Relaxed point defects in PdSiSe (Pca21)

Each is one defect in a periodic cell, named by the atoms that it adds and removes. Nearby atoms may have rearranged, and its site needn't be the most stable one. Unless it was free, the lattice is the bulk crystal's, which may come from another functional.

One interstitial H atom (HPd16Se16Si16, charge +1), loosely relaxed in r2SCAN+rVV10:
49
Lattice="-5.9412 -6.0728 5.8785 5.9412 -6.0728 5.8785 -5.9412 6.0728 5.8785" pbc="T T T"
Pd -0.096 -1.453 2.98
Si -2.309 -0.769 3.666
Se -2.314 -3.914 5.26
Se 3.606 -3.942 5.257
Se -5.292 -2.255 5.261
Se 0.674 -2.265 5.257
Se -2.308 2.178 5.262
Pd -5.88 -4.716 5.901
Pd 0.079 -4.709 5.899
Pd -2.885 -1.45 5.896
Pd -5.877 1.374 5.894
Si -0.634 -0.791 6.519
Si -3.652 0.731 6.532
Si -3.645 -5.363 6.581
Si 2.274 -5.337 6.643
Si -6.614 -0.79 6.583
Si -6.59 5.272 6.642
Se -3.658 -8.296 8.205
Se -6.624 -3.913 8.207
Se -0.68 -3.913 8.192
Se -3.707 -2.294 8.181
Se -6.63 2.167 8.2
Se 2.284 -8.309 8.252
Pd -0.117 -7.514 8.846
Pd -3.072 -4.713 8.839
Pd -0.069 -1.458 8.781
Pd -6.049 -1.439 8.843
Pd -3.085 1.415 8.766
Pd 2.863 -4.688 8.86
Si -2.261 -0.737 9.019
Si -2.327 -6.865 9.535
Si -5.292 -5.359 9.524
Si 0.633 -5.352 9.526
Si -8.264 -0.785 9.535
Si -5.304 0.726 9.508
H -2.516 -0.632 10.591
Se -2.32 -3.901 11.144
Se 0.62 -2.23 11.13
Se -5.287 -2.248 11.16
Pd -2.884 -7.536 11.782
Pd -5.847 -4.698 11.775
Pd -8.841 -1.45 11.78
Pd -2.924 -1.461 11.933
Si -3.623 -5.366 12.454
Si -6.622 -0.796 12.468
Se -3.631 -8.31 14.09
Se -6.611 -3.899 14.082
Pd -3.071 -4.706 14.717
Si -5.284 -5.362 15.402

One interstitial H atom (HPd16Se16Si16, charge -1), loosely relaxed in r2SCAN+rVV10:
49
Lattice="-5.9412 -6.0728 5.8785 5.9412 -6.0728 5.8785 -5.9412 6.0728 5.8785" pbc="T T T"
Pd -0.095 -1.413 2.975
Si -2.308 -0.753 3.659
Se -2.274 -3.871 5.264
Se 3.66 -3.879 5.275
Se -5.247 -2.209 5.282
Se 0.692 -2.192 5.273
Se -2.293 2.163 5.267
Se -5.298 3.848 5.269
Pd -5.813 -4.665 5.918
Pd 0.115 -4.649 5.9
Pd -2.861 -1.418 5.919
Pd -5.844 1.397 5.907
Si -3.567 -5.39 6.524
Si 2.321 -5.328 6.587
Si -6.575 -0.763 6.606
Si -0.633 -0.742 6.601
Si -3.626 0.738 6.593
Si -6.596 5.316 6.6
Si -0.756 -6.756 6.65
H -2.139 -5.647 7.518
Se -3.631 -8.28 8.212
Se 2.307 -8.272 8.214
Se -6.608 -3.876 8.223
Se -0.593 -3.793 8.213
Se -3.619 -2.231 8.227
Se -6.591 2.19 8.212
Pd -3.085 -4.715 8.842
Pd 2.879 -4.67 8.843
Pd -0.085 -7.48 8.872
Pd -6.019 -1.42 8.852
Pd -0.057 -1.384 8.852
Pd -3.062 1.393 8.853
Si -5.289 -5.321 9.546
Si 0.652 -5.306 9.521
Si -2.296 -0.769 9.534
Si -8.223 -0.743 9.528
Si -5.278 0.733 9.536
Si -2.295 -6.863 9.558
Se -2.281 -3.877 11.139
Se -5.301 -2.171 11.186
Pd -8.836 -1.484 11.716
Pd -2.857 -7.489 11.795
Pd -5.833 -4.654 11.794
Pd -2.875 -1.421 11.786
Si -3.609 -5.314 12.468
Se -3.609 -8.256 14.096
Se -6.617 -3.839 14.102
Pd -3.04 -4.656 14.712
Si -5.269 -5.29 15.403
